Relaxed structures from a DFT study of one W atom on free-standing monolayer 1H-MoS2 with one S vacancy in the upper face, at 6% biaxial tension

They can include metastable forms and reference structures, such as a clean host or a free molecule. Learned potentials proposed many of the starting structures, and made any amorphous part.

A slab (Mo27S53W), relaxed in r2SCAN+rVV10:
81
Lattice="15.1323 8.7367 0 -15.1323 8.7367 0 0 0 17" pbc="T T F"
S -1.706 3.19 6.888
S 1.915 14.391 6.889
S -5.084 2.943 7.046
S -3.398 5.952 7.027
S 11.634 8.729 7.03
S 3.462 11.544 7.027
S 0.014 11.588 7.046
S -1.75 14.436 7.029
S 1.682 2.881 7.104
S -10.029 5.807 7.062
S 3.381 5.795 7.097
S 6.742 5.807 7.107
S -6.73 5.852 7.068
S 0.021 5.874 7.061
S -11.789 8.741 7.104
S 1.71 8.708 7.068
S 5.083 8.684 7.083
S 8.408 8.743 7.094
S -8.416 8.755 7.097
S -5.064 8.786 7.083
S -1.687 8.758 7.067
S -10.097 11.636 7.119
S -3.351 11.635 7.094
S 6.747 11.622 7.068
S -6.726 11.66 7.107
S -5.047 14.552 7.091
S -0.078 17.42 7.39
Mo -1.944 1.304 8.346
Mo 0.162 15.124 8.346
Mo -0.025 3.936 8.541
Mo -3.411 4.021 8.492
Mo 1.784 12.498 8.493
Mo 3.402 15.474 8.542
Mo -6.733 3.902 8.565
Mo 3.348 3.871 8.607
Mo -8.392 6.8 8.579
Mo -5.059 6.848 8.569
Mo -1.691 6.835 8.558
Mo 1.699 6.794 8.579
Mo 5.06 6.769 8.603
Mo 8.425 6.795 8.603
Mo -13.435 9.707 8.646
Mo -10.099 9.689 8.607
Mo -6.733 9.723 8.604
Mo -3.363 9.715 8.592
Mo 0.019 9.68 8.564
Mo 3.407 9.657 8.569
Mo 6.738 9.692 8.592
Mo 10.076 9.75 8.581
Mo -8.405 12.613 8.615
Mo -5.03 12.624 8.603
Mo -1.645 12.576 8.581
Mo 5.08 12.581 8.559
Mo -3.384 15.511 8.599
W -0.778 17.017 9.614
S -5.037 2.979 10.04
S -1.761 3.039 9.984
S 0.068 11.61 10.04
S 1.757 14.418 9.985
S 1.615 2.899 10.11
S -6.721 5.839 10.074
S -0.007 5.847 10.06
S 3.359 5.812 10.102
S 6.741 5.818 10.111
S -3.382 5.89 10.055
S -11.808 8.674 10.112
S -8.413 8.728 10.102
S -1.67 8.741 10.078
S 1.702 8.722 10.074
S 5.065 8.709 10.095
S -5.051 8.757 10.095
S 8.427 8.752 10.093
S 11.89 8.752 10.096
S -10.101 11.634 10.109
S -3.333 11.647 10.093
S 3.416 11.588 10.056
S 6.742 11.645 10.078
S -6.717 11.654 10.111
S 5.066 14.533 10.06
S -5.032 14.561 10.107
S -1.602 14.644 10.097

A slab (Mo27S53W, net moment 4 μB), relaxed in r2SCAN+rVV10:
81
Lattice="15.1323 8.7367 0 -15.1323 8.7367 0 0 0 17" pbc="T T F"
S -1.992 2.814 6.847
S 1.993 2.814 6.847
S 0 6.124 6.938
S -6.729 5.8 7.041
S 6.73 5.8 7.04
S -11.599 8.637 7.01
S 11.6 8.637 7.01
S -8.334 8.692 7.033
S -5.037 8.727 7.044
S 5.038 8.727 7.043
S 8.335 8.693 7.033
S -1.711 8.797 7.047
S 1.712 8.797 7.047
S -9.977 11.614 7.046
S -6.695 11.614 7.036
S -3.38 11.635 7.034
S 0 11.64 7.05
S 3.381 11.635 7.034
S 6.696 11.614 7.036
S 9.977 11.615 7.047
S -5.083 14.513 7.043
S -1.738 14.486 7.01
S 1.738 14.486 7.01
S 5.084 14.513 7.043
S -3.401 5.847 7.056
S 3.402 5.847 7.056
W 0 3.86 7.416
S 0 17.461 7.468
Mo -3.49 3.881 8.534
Mo 3.49 3.881 8.533
Mo -8.375 6.763 8.546
Mo -5.061 6.789 8.548
Mo 5.062 6.789 8.547
Mo 8.376 6.763 8.545
Mo -1.738 6.889 8.549
Mo 1.739 6.889 8.549
Mo -13.146 9.681 8.483
Mo -9.975 9.65 8.542
Mo -6.695 9.681 8.549
Mo -3.378 9.728 8.55
Mo 3.379 9.728 8.55
Mo 6.696 9.681 8.549
Mo 9.976 9.651 8.542
Mo 13.147 9.681 8.484
Mo -8.347 12.593 8.542
Mo -5.05 12.585 8.547
Mo -1.713 12.587 8.545
Mo 1.713 12.587 8.545
Mo 5.051 12.585 8.547
Mo 8.347 12.593 8.543
Mo 0 15.309 8.476
Mo -3.421 15.467 8.545
Mo 3.422 15.467 8.545
Mo 0 9.725 8.551
Mo 0 3.835 9.644
S -3.396 5.832 10.032
S 3.397 5.831 10.032
S -11.649 8.647 10.045
S 11.65 8.647 10.045
S -9.987 11.62 10.031
S 9.988 11.62 10.032
S 0 11.651 10.041
S -5.081 14.516 10.048
S -1.691 14.522 10.038
S 1.692 14.522 10.038
S 5.082 14.515 10.048
S -6.729 5.797 10.052
S 6.73 5.797 10.052
S 0 6.121 10.141
S -8.343 8.694 10.058
S -5.038 8.725 10.055
S 5.039 8.724 10.055
S 8.343 8.694 10.058
S -1.713 8.796 10.055
S 1.714 8.795 10.055
S -6.699 11.616 10.057
S -3.377 11.641 10.06
S 3.378 11.641 10.06
S 6.7 11.616 10.057
S -2.002 2.751 10.153
S 2.003 2.75 10.152

A slab (Mo27S53W, net moment 2 μB), relaxed in r2SCAN+rVV10:
81
Lattice="15.1323 8.7367 0 -15.1323 8.7367 0 0 0 17" pbc="T T F"
S -5.014 2.893 6.891
S -1.597 2.896 6.889
S -10.084 5.821 6.894
S -6.724 5.815 6.89
S -3.342 5.809 6.898
S 0.024 5.843 6.94
S 6.739 5.835 6.926
S 3.399 5.886 6.945
S -11.872 8.749 6.903
S -8.41 8.749 6.907
S -5.048 8.705 6.905
S -1.685 8.718 6.926
S 1.687 8.738 6.923
S 8.43 8.724 6.898
S 11.825 8.67 6.889
S 5.068 8.754 6.905
S -6.725 11.642 6.923
S -3.399 11.584 6.945
S 3.35 11.643 6.907
S 6.734 11.651 6.89
S -5.049 14.529 6.94
S 1.618 14.642 6.903
S 1.778 3.035 7.016
S 5.055 2.976 6.96
S -0.051 11.606 6.96
S -1.74 14.414 7.016
W -14.339 8.277 7.385
Mo -1.679 0.968 8.353
Mo -6.71 3.873 8.386
Mo -3.331 3.868 8.393
Mo 6.75 3.899 8.436
Mo -11.732 6.772 8.401
Mo -8.407 6.791 8.397
Mo -5.043 6.766 8.397
Mo -1.682 6.791 8.421
Mo 1.708 6.831 8.442
Mo 5.077 6.844 8.432
Mo 8.409 6.796 8.421
Mo -10.058 9.747 8.419
Mo -6.721 9.688 8.408
Mo -3.39 9.653 8.432
Mo -0.002 9.676 8.436
Mo 3.38 9.711 8.408
Mo 6.751 9.719 8.397
Mo 10.116 9.685 8.393
Mo -5.063 12.577 8.442
Mo 1.661 12.572 8.419
Mo 5.046 12.62 8.397
Mo 0.042 3.932 8.459
Mo 3.428 4.018 8.508
Mo -1.767 12.494 8.508
Mo -3.385 15.47 8.459
Mo 1.963 1.3 8.654
Mo -0.145 15.122 8.655
S -15.035 8.68 9.609
S -5.018 2.896 9.881
S -1.664 2.877 9.896
S -10.069 5.812 9.909
S -6.724 5.803 9.893
S -3.363 5.792 9.903
S 6.747 5.848 9.933
S 10.046 5.803 9.939
S -0.004 5.87 9.939
S -8.391 8.739 9.906
S -5.066 8.68 9.917
S -1.692 8.704 9.933
S 11.807 8.737 9.896
S 1.704 8.754 9.933
S 5.081 8.782 9.917
S 8.434 8.752 9.903
S -6.73 11.618 9.933
S 3.368 11.632 9.906
S 6.743 11.657 9.893
S 3.415 5.949 9.974
S -11.617 8.726 9.971
S -3.445 11.539 9.974
S 0.003 11.584 9.954
S -10.031 11.677 9.954
S 1.766 14.433 9.971
S 1.722 3.185 10.111
S -1.898 14.387 10.111

A slab (Mo27S53W, net moment 2 μB), relaxed in r2SCAN+rVV10:
81
Lattice="15.1323 8.7367 0 -15.1323 8.7367 0 0 0 17" pbc="T T F"
S 1.703 3.197 6.889
S -1.921 14.399 6.889
S 5.081 2.953 7.046
S 3.395 5.96 7.027
S -11.636 8.739 7.029
S -3.466 11.551 7.027
S -0.017 11.596 7.046
S 1.746 14.446 7.03
S -5.038 2.908 7.12
S -1.684 2.889 7.104
S -10.089 5.825 7.092
S -6.745 5.815 7.108
S -3.384 5.804 7.097
S 10.024 5.815 7.062
S -0.024 5.882 7.061
S 6.726 5.861 7.068
S -5.087 8.692 7.084
S -1.713 8.716 7.067
S 11.787 8.749 7.105
S -8.41 8.752 7.094
S 1.684 8.766 7.067
S 5.06 8.795 7.083
S 8.413 8.764 7.098
S -6.751 11.631 7.067
S 3.347 11.644 7.094
S 6.723 11.67 7.108
S -15.056 8.692 7.39
Mo 1.942 1.311 8.347
Mo -0.167 15.135 8.345
Mo 0.022 3.943 8.541
Mo 3.407 4.03 8.493
Mo -1.787 12.506 8.492
Mo -3.407 15.482 8.541
Mo -1.698 0.98 8.647
Mo -6.73 3.885 8.615
Mo -3.351 3.88 8.608
Mo 6.73 3.911 8.565
Mo -11.751 6.787 8.599
Mo -8.428 6.804 8.603
Mo -5.063 6.778 8.604
Mo -1.702 6.802 8.579
Mo 1.687 6.843 8.558
Mo 8.388 6.809 8.58
Mo 5.056 6.857 8.569
Mo -6.741 9.701 8.593
Mo -3.411 9.665 8.569
Mo -0.023 9.689 8.564
Mo 3.36 9.724 8.592
Mo 6.73 9.732 8.604
Mo 10.096 9.698 8.608
Mo -10.078 9.759 8.582
Mo -5.084 12.589 8.559
Mo 1.641 12.585 8.581
Mo 5.025 12.633 8.603
W 0.772 17.026 9.616
S 1.758 3.047 9.985
S 5.034 2.989 10.041
S -0.071 11.619 10.039
S -1.762 14.426 9.984
S -5.034 2.906 10.109
S -1.617 2.908 10.111
S -10.105 5.834 10.106
S -6.744 5.827 10.111
S -3.362 5.821 10.102
S 6.718 5.848 10.074
S 0.004 5.855 10.06
S 3.378 5.899 10.055
S -5.068 8.717 10.096
S -1.705 8.73 10.074
S 1.666 8.75 10.077
S 8.409 8.737 10.102
S 11.805 8.682 10.111
S -11.891 8.763 10.098
S -8.429 8.761 10.093
S 5.047 8.767 10.095
S -3.42 11.597 10.055
S -6.745 11.654 10.078
S 3.329 11.656 10.093
S 6.713 11.664 10.111
S -5.07 14.541 10.06
S 1.597 14.657 10.095

A slab (Mo27S53W), relaxed in r2SCAN+rVV10:
81
Lattice="15.1323 8.7367 0 -15.1323 8.7367 0 0 0 17" pbc="T T F"
S 1.916 2.71 6.938
S -1.906 2.806 6.942
S -11.467 8.588 6.92
S 11.555 8.612 6.939
S -1.659 9.054 6.938
S -9.966 5.762 7.012
S -6.627 5.792 7.019
S 3.317 5.783 7.025
S 6.676 5.767 7.022
S 10.019 5.793 7.019
S -0.071 6.152 6.971
S 8.286 8.649 7.005
S -8.254 8.676 7.007
S -4.969 8.721 7.018
S 5.004 8.692 7.015
S 1.696 8.845 7.008
S 9.899 11.512 6.951
S -10.002 11.588 7.031
S -6.698 11.616 7.02
S 6.702 11.595 7.014
S -3.374 11.74 7.007
S 3.401 11.661 6.997
S 0.037 11.787 6.998
S -1.704 14.611 6.993
S 1.795 14.567 6.968
S -3.211 5.758 7.051
S 0.017 0.12 7.263
Mo 0.091 15.444 8.426
W 0.093 2.388 8.459
Mo -3.667 3.639 8.506
Mo 3.444 3.803 8.518
Mo -1.334 4.727 8.477
Mo -11.619 6.744 8.51
Mo -8.289 6.745 8.517
Mo 4.997 6.747 8.521
Mo 8.329 6.739 8.523
Mo -4.955 6.779 8.514
Mo 11.678 6.782 8.521
Mo 1.682 6.911 8.496
Mo -1.632 7.277 8.501
Mo -12.968 9.557 8.477
Mo -9.911 9.611 8.517
Mo 6.666 9.65 8.519
Mo 9.932 9.611 8.516
Mo 13.052 9.611 8.486
Mo -6.637 9.674 8.522
Mo 3.372 9.744 8.511
Mo -3.338 9.823 8.515
Mo 0.019 9.887 8.504
Mo -8.374 12.57 8.529
Mo -5.063 12.626 8.523
Mo 5.077 12.584 8.516
Mo 8.379 12.562 8.52
Mo -1.677 12.703 8.505
Mo 1.75 12.671 8.5
S -3.189 5.746 9.95
S -1.789 2.771 10.026
S -9.974 5.764 10.02
S -6.624 5.793 10.018
S 3.304 5.78 10.001
S 6.673 5.771 10.03
S 10.023 5.796 10.028
S -0.069 6.129 10.006
S -8.26 8.672 10.031
S -4.962 8.717 10.017
S 4.997 8.698 10.02
S 8.289 8.653 10.034
S 1.689 8.836 10
S -10.012 11.578 10.02
S -6.693 11.612 10.031
S 6.699 11.597 10.023
S -3.358 11.742 10.021
S 3.387 11.667 10.019
S 0.041 11.792 10.006
S -1.645 14.641 9.98
S 1.748 14.599 9.995
S 1.827 2.616 10.053
S -11.497 8.593 10.066
S 11.585 8.642 10.07
S -1.65 9.046 10.077
S 9.916 11.513 10.08

A slab (Mo27S53W), relaxed in r2SCAN+rVV10:
81
Lattice="15.1323 8.7367 0 -15.1323 8.7367 0 0 0 17" pbc="T T F"
S 1.827 2.616 6.947
S -11.498 8.593 6.934
S 11.585 8.642 6.93
S -1.65 9.045 6.923
S 9.916 11.513 6.919
S -1.789 2.77 6.974
S -3.19 5.745 7.05
S -9.975 5.765 6.981
S -6.624 5.794 6.982
S 3.304 5.78 6.999
S 6.673 5.772 6.97
S 10.024 5.796 6.971
S -0.069 6.129 6.993
S -8.26 8.673 6.968
S -4.962 8.717 6.983
S 4.997 8.698 6.979
S 8.29 8.653 6.966
S 1.689 8.837 6.999
S -10.012 11.578 6.98
S -6.693 11.612 6.969
S 6.699 11.597 6.976
S -3.358 11.742 6.978
S 3.387 11.668 6.981
S 0.04 11.792 6.994
S -1.645 14.641 7.02
S 1.747 14.6 7.005
W 0.093 2.389 8.541
Mo -3.667 3.639 8.493
Mo 3.444 3.803 8.482
Mo -1.333 4.727 8.523
Mo -11.62 6.745 8.49
Mo -8.289 6.745 8.483
Mo 4.997 6.747 8.479
Mo 8.329 6.74 8.477
Mo -4.955 6.779 8.485
Mo 11.678 6.781 8.479
Mo 1.682 6.911 8.504
Mo -1.632 7.276 8.498
Mo -12.968 9.558 8.524
Mo -9.911 9.611 8.483
Mo 6.666 9.65 8.48
Mo 9.932 9.611 8.483
Mo 13.053 9.611 8.514
Mo -6.637 9.674 8.478
Mo 3.372 9.744 8.489
Mo -3.338 9.823 8.485
Mo 0.019 9.887 8.495
Mo -8.374 12.57 8.471
Mo -5.063 12.626 8.477
Mo 5.077 12.584 8.484
Mo 8.379 12.562 8.48
Mo -1.677 12.703 8.495
Mo 1.75 12.671 8.5
Mo 0.09 15.444 8.574
S 0.017 0.119 9.737
S -3.21 5.758 9.948
S -9.966 5.763 9.988
S -6.627 5.792 9.981
S 3.317 5.783 9.975
S 6.676 5.767 9.978
S 10.019 5.793 9.981
S -0.07 6.152 10.028
S 8.286 8.649 9.995
S -8.254 8.676 9.993
S -4.969 8.721 9.982
S 5.004 8.693 9.985
S 1.696 8.845 9.991
S 9.899 11.512 10.049
S -10.002 11.588 9.969
S -6.698 11.616 9.98
S 6.703 11.596 9.986
S -3.374 11.739 9.993
S 3.401 11.661 10.002
S 0.037 11.787 10.002
S -1.704 14.611 10.008
S 1.795 14.567 10.031
S 1.916 2.711 10.062
S -1.906 2.806 10.058
S -11.467 8.589 10.081
S 11.555 8.612 10.061
S -1.659 9.053 10.062

A slab (Mo27S53W), relaxed in r2SCAN+rVV10:
81
Lattice="15.1323 8.7367 0 -15.1323 8.7367 0 0 0 17" pbc="T T F"
S -0.079 6.185 6.871
S 1.849 2.602 6.981
S -1.702 2.848 6.993
S -6.695 5.797 6.989
S 3.318 5.773 7.011
S 6.673 5.803 6.998
S 10.013 5.811 6.999
S -3.394 5.882 6.993
S -11.488 8.561 6.956
S -8.284 8.683 6.99
S 5 8.71 6.993
S 8.312 8.705 6.996
S 11.554 8.665 6.957
S -5.022 8.765 6.986
S 1.676 8.814 6.999
S -1.726 8.903 6.98
S -10.027 11.59 7.015
S -6.724 11.641 6.991
S 3.384 11.644 6.993
S 6.732 11.603 6.993
S 10.058 11.644 7.009
S -3.387 11.717 6.989
S -0.004 11.713 7.009
S 1.724 14.547 7.024
S 5.135 14.48 6.999
S -1.674 14.607 7.038
W 0.061 2.126 8.518
Mo 3.43 3.826 8.51
Mo -3.408 3.93 8.496
Mo -0.27 4.555 8.493
Mo -8.329 6.749 8.503
Mo -5.045 6.82 8.492
Mo 4.988 6.771 8.497
Mo 8.331 6.776 8.504
Mo 11.662 6.791 8.508
Mo 1.631 6.883 8.495
Mo -1.762 7.007 8.495
Mo -9.915 9.608 8.518
Mo -6.672 9.7 8.498
Mo 3.361 9.728 8.499
Mo 6.672 9.671 8.501
Mo 9.955 9.674 8.519
Mo -3.386 9.799 8.496
Mo -0.021 9.791 8.5
Mo -8.394 12.597 8.5
Mo -5.08 12.627 8.499
Mo 1.724 12.612 8.508
Mo 5.085 12.565 8.502
Mo 8.401 12.598 8.5
Mo -1.716 12.657 8.509
Mo 3.498 15.445 8.514
Mo -12.904 9.513 8.57
Mo 12.958 9.64 8.568
Mo 0.056 15.373 8.593
S -15.111 8.728 9.793
S -1.748 2.949 10.029
S -6.688 5.799 10.005
S 3.317 5.783 9.987
S 6.67 5.803 10.001
S 10.008 5.801 10.004
S -3.398 5.888 9.994
S -8.266 8.681 10.022
S 4.997 8.707 10.004
S 8.297 8.702 10.021
S -5.018 8.761 10.003
S 1.677 8.809 9.995
S -1.729 8.898 10.013
S -10.018 11.596 9.999
S -6.723 11.64 10.006
S 3.391 11.635 10.013
S 6.733 11.604 10.008
S -3.396 11.707 10.013
S -0.005 11.698 10.004
S 10.057 11.659 10.001
S 1.768 14.501 10.043
S 5.146 14.47 10.01
S -1.736 14.566 10.027
S 1.889 2.684 10.067
S -0.077 6.184 10.117
S -11.439 8.533 10.129
S 11.505 8.624 10.123

A slab (Mo27S53W, net moment 2 μB), relaxed in r2SCAN+rVV10:
81
Lattice="15.1323 8.7367 0 -15.1323 8.7367 0 0 0 17" pbc="T T F"
S -1.642 2.792 6.902
S 1.642 2.793 6.904
S -10.06 5.814 6.94
S -6.722 5.806 6.921
S -3.374 5.792 6.906
S -0.001 5.807 6.893
S 3.372 5.792 6.907
S 6.719 5.805 6.922
S 10.057 5.812 6.939
S -8.335 8.714 6.945
S -5.017 8.726 6.904
S -1.675 8.719 6.889
S 1.673 8.719 6.889
S 5.014 8.725 6.904
S 8.332 8.714 6.943
S -6.71 11.631 6.926
S 6.707 11.632 6.925
S -3.362 11.652 6.897
S -0.001 11.662 6.89
S 3.36 11.652 6.897
S -1.711 14.619 6.888
S 1.709 14.62 6.889
S -11.615 8.736 7.016
S 11.612 8.735 7.013
S -10.028 11.603 6.961
S 10.025 11.603 6.958
W -0.001 0.894 7.384
Mo -3.414 3.865 8.417
Mo -0.001 3.904 8.4
Mo 3.412 3.866 8.419
Mo -8.362 6.777 8.441
Mo -5.032 6.785 8.407
Mo -1.68 6.773 8.396
Mo 1.678 6.773 8.397
Mo 5.029 6.785 8.408
Mo 8.36 6.776 8.441
Mo -6.666 9.687 8.431
Mo -3.339 9.7 8.396
Mo -0.001 9.703 8.385
Mo 3.337 9.7 8.396
Mo 6.664 9.688 8.43
Mo -8.381 12.61 8.436
Mo -5.042 12.598 8.42
Mo -1.686 12.632 8.392
Mo 1.684 12.632 8.392
Mo 5.04 12.598 8.42
Mo 8.379 12.61 8.434
Mo -0.001 15.513 8.353
Mo -11.706 6.784 8.459
Mo 11.704 6.783 8.457
Mo -9.939 9.673 8.508
Mo 9.936 9.673 8.506
Mo -13.025 9.764 8.655
Mo 13.022 9.762 8.652
S -0.002 0.09 9.61
S -6.699 5.812 9.932
S -3.375 5.813 9.905
S -0.001 5.824 9.908
S 3.373 5.814 9.906
S 6.697 5.813 9.933
S -4.986 8.722 9.916
S -1.665 8.725 9.892
S 1.663 8.725 9.892
S 4.984 8.723 9.916
S -6.694 11.632 9.932
S -3.336 11.641 9.902
S 3.334 11.642 9.902
S 6.692 11.633 9.931
S -0.001 11.657 9.88
S -5.085 14.512 9.938
S 5.082 14.512 9.938
S -1.663 14.57 9.895
S 1.66 14.57 9.896
S -1.75 3.025 9.969
S 1.748 3.027 9.971
S -8.272 8.697 9.973
S 8.271 8.697 9.972
S -10.035 11.661 9.954
S 10.033 11.661 9.952
S -11.512 8.613 10.112
S 11.509 8.612 10.11

A slab (Mo27S53W), relaxed in r2SCAN+rVV10:
81
Lattice="15.1323 8.7367 0 -15.1323 8.7367 0 0 0 17" pbc="T T F"
S 9.749 5.651 6.819
S 1.994 14.359 6.846
S -1.708 3.196 6.905
S -5.053 2.938 7.013
S 1.654 2.935 7.003
S 4.986 2.885 7.002
S -9.969 5.783 6.977
S -6.684 5.84 6.992
S 3.298 5.816 6.992
S 6.573 5.775 6.964
S -3.385 5.944 6.993
S -0.014 5.9 7.015
S -11.735 8.714 6.98
S -8.404 8.716 6.99
S 1.681 8.742 6.997
S 5.045 8.697 6.982
S 8.374 8.748 6.992
S -5.045 8.788 7.011
S -1.694 8.79 7.021
S 3.474 11.547 6.963
S -6.803 11.588 6.993
S 0.02 11.636 7.032
S 6.771 11.627 6.984
S -3.335 11.682 7.048
S 11.749 8.777 7.077
S -1.684 14.547 7.099
S -0.024 17.448 7.292
Mo 11.145 6.639 8.387
Mo 0.426 15.12 8.438
Mo -1.857 1.464 8.5
Mo -6.712 3.9 8.5
Mo 3.317 3.891 8.508
Mo 6.648 3.852 8.492
Mo -3.398 4.033 8.498
Mo -0.027 3.975 8.518
Mo -11.642 6.723 8.466
Mo -8.352 6.782 8.493
Mo 1.667 6.826 8.508
Mo 4.97 6.766 8.49
Mo 8.221 6.752 8.455
Mo -5.047 6.859 8.509
Mo -1.7 6.867 8.516
Mo -10.084 9.673 8.499
Mo -6.759 9.69 8.506
Mo 0.02 9.71 8.517
Mo 3.402 9.661 8.49
Mo 6.717 9.687 8.491
Mo 10.036 9.735 8.533
Mo -13.339 9.755 8.497
Mo -3.375 9.753 8.532
Mo 1.842 12.505 8.469
Mo -5.149 12.579 8.486
Mo 5.117 12.571 8.482
Mo -1.63 12.599 8.582
W -1.752 16.404 8.722
S 1.649 2.913 10.016
S 4.996 2.884 9.997
S -5.062 2.96 10.005
S 9.793 5.729 10.022
S -9.988 5.782 9.985
S -6.698 5.839 10.008
S 3.314 5.822 10.012
S 6.6 5.786 9.994
S -3.391 5.933 10.022
S -0.008 5.903 10.017
S -11.75 8.689 9.994
S -8.412 8.711 10.008
S 1.703 8.743 10.012
S 5.047 8.698 9.997
S 8.353 8.715 9.991
S -5.063 8.779 10.022
S -1.684 8.784 10.025
S -6.803 11.61 9.999
S 0.088 11.615 10.014
S 3.47 11.564 9.997
S 6.758 11.627 9.996
S -3.377 11.694 10.03
S 1.983 14.391 10.02
S -1.723 3.18 10.08
S 11.814 8.837 10.12
S -1.215 14.606 10.181

A slab (Mo27S53W), relaxed in r2SCAN+rVV10:
81
Lattice="15.1323 8.7367 0 -15.1323 8.7367 0 0 0 17" pbc="T T F"
S -1.895 2.683 6.933
S 0.074 6.186 6.88
S 11.437 8.533 6.874
S -11.509 8.624 6.876
S 1.749 2.948 6.97
S -10.011 5.801 6.994
S -6.672 5.802 6.998
S -3.32 5.781 7.014
S 6.687 5.799 6.994
S 3.396 5.888 7.005
S -8.299 8.702 6.978
S -4.999 8.706 6.995
S 8.264 8.681 6.978
S -1.679 8.809 7.003
S 5.017 8.761 6.995
S 1.727 8.899 6.984
S -6.735 11.603 6.992
S -3.393 11.635 6.987
S 6.72 11.64 6.993
S 10.016 11.596 7.002
S -10.058 11.658 6.997
S 0.002 11.699 6.995
S 3.393 11.708 6.985
S -5.147 14.47 6.99
S -1.77 14.501 6.958
S 1.732 14.566 6.972
S 15.107 8.731 7.21
Mo 12.901 9.515 8.432
Mo -12.962 9.641 8.432
Mo -0.059 15.372 8.407
W -0.064 2.13 8.482
Mo -3.433 3.825 8.491
Mo 3.407 3.929 8.504
Mo 0.272 4.557 8.503
Mo 8.327 6.749 8.497
Mo -11.665 6.791 8.49
Mo -8.334 6.775 8.495
Mo -4.99 6.77 8.503
Mo 5.043 6.82 8.506
Mo -1.633 6.883 8.504
Mo 1.761 7.008 8.502
Mo 9.913 9.608 8.484
Mo -9.957 9.673 8.479
Mo -6.674 9.671 8.498
Mo -3.363 9.727 8.5
Mo 6.67 9.7 8.501
Mo 0.019 9.791 8.498
Mo 3.384 9.799 8.502
Mo -8.402 12.597 8.499
Mo -5.087 12.565 8.498
Mo -1.726 12.612 8.491
Mo 5.077 12.627 8.5
Mo 8.391 12.597 8.5
Mo 1.714 12.657 8.489
Mo -3.499 15.445 8.487
S -1.853 2.604 10.02
S 1.701 2.847 10.007
S -10.016 5.811 10
S -6.676 5.803 10.002
S -3.319 5.773 9.988
S 6.693 5.797 10.01
S 3.391 5.882 10.005
S 11.485 8.561 10.046
S -11.557 8.665 10.041
S -8.314 8.705 10.003
S -5.002 8.71 10.006
S 8.281 8.683 10.01
S -1.678 8.813 9.999
S 5.019 8.765 10.012
S 1.724 8.904 10.018
S -10.06 11.643 9.99
S -6.734 11.602 10.006
S -3.386 11.644 10.006
S 6.721 11.641 10.008
S 10.023 11.59 9.986
S 0.002 11.713 9.99
S 3.385 11.717 10.009
S -5.138 14.48 10.001
S -1.726 14.546 9.977
S 1.672 14.606 9.961
S 0.078 6.186 10.126

A slab (Mo27S53W, net moment 2 μB), relaxed in r2SCAN+rVV10:
81
Lattice="15.1323 8.7367 0 -15.1323 8.7367 0 0 0 17" pbc="T T F"
S -11.563 8.635 6.889
S 1.896 14.443 6.875
S -4.975 2.888 7.034
S 4.963 2.904 7.045
S -1.585 3.229 6.982
S 9.837 5.714 6.993
S -9.943 5.757 6.976
S -6.648 5.82 7.014
S 6.598 5.783 7.046
S -3.348 5.952 7.034
S -0.014 6.152 6.975
S 11.601 8.528 7.025
S -14.944 8.649 7.004
S -8.343 8.718 7.011
S 5.022 8.707 7.035
S 8.343 8.686 7.045
S -5.027 8.806 7.036
S 1.684 8.848 7.04
S -1.702 8.902 7.041
S -6.807 11.626 7.046
S 3.437 11.62 7.004
S 6.791 11.608 7.014
S -0.022 11.737 7.036
S 1.548 2.909 7.066
S 3.293 5.813 7.058
S -3.376 11.739 7.058
S -1.749 14.676 7.083
Mo -13.136 9.477 8.442
Mo 0.366 15.369 8.417
W -0.405 1.82 8.5
Mo -6.665 3.868 8.514
Mo 3.27 3.862 8.549
Mo -3.346 4.011 8.521
Mo -0.044 4.374 8.539
Mo -11.621 6.721 8.455
Mo -8.33 6.767 8.505
Mo -5.022 6.866 8.53
Mo 1.662 6.929 8.549
Mo -1.682 6.994 8.547
Mo -10.042 9.658 8.507
Mo -6.729 9.703 8.538
Mo 3.389 9.735 8.534
Mo 6.702 9.677 8.531
Mo 10.019 9.663 8.541
Mo -0.004 9.826 8.547
Mo 1.766 12.613 8.494
Mo 5.126 12.589 8.502
Mo 6.631 3.853 8.552
Mo 11.371 6.629 8.562
Mo 8.261 6.723 8.555
Mo 4.966 6.777 8.554
Mo 13.426 8.198 8.552
Mo -3.377 9.813 8.555
Mo -5.149 12.602 8.556
Mo -1.69 12.716 8.554
S 1.454 2.7 9.965
S -4.992 2.907 10.013
S 4.954 2.87 10.031
S -1.621 3.192 10.044
S -9.981 5.776 9.997
S -6.67 5.815 10.017
S 3.283 5.809 10.048
S -3.36 5.936 10.03
S -11.637 8.596 10.032
S -8.374 8.697 10.022
S 5.023 8.729 10.046
S 8.334 8.705 10.038
S -5.041 8.789 10.048
S 1.694 8.858 10.048
S 6.781 11.631 10.016
S 3.432 11.659 10.017
S 0.016 11.761 10.028
S 1.873 14.523 10.014
S -1.585 14.863 9.98
S 9.834 5.71 10.125
S 6.595 5.782 10.065
S -0.015 6.141 10.117
S 11.575 8.575 10.072
S -1.697 8.899 10.061
S -6.812 11.61 10.053
S -3.376 11.748 10.054
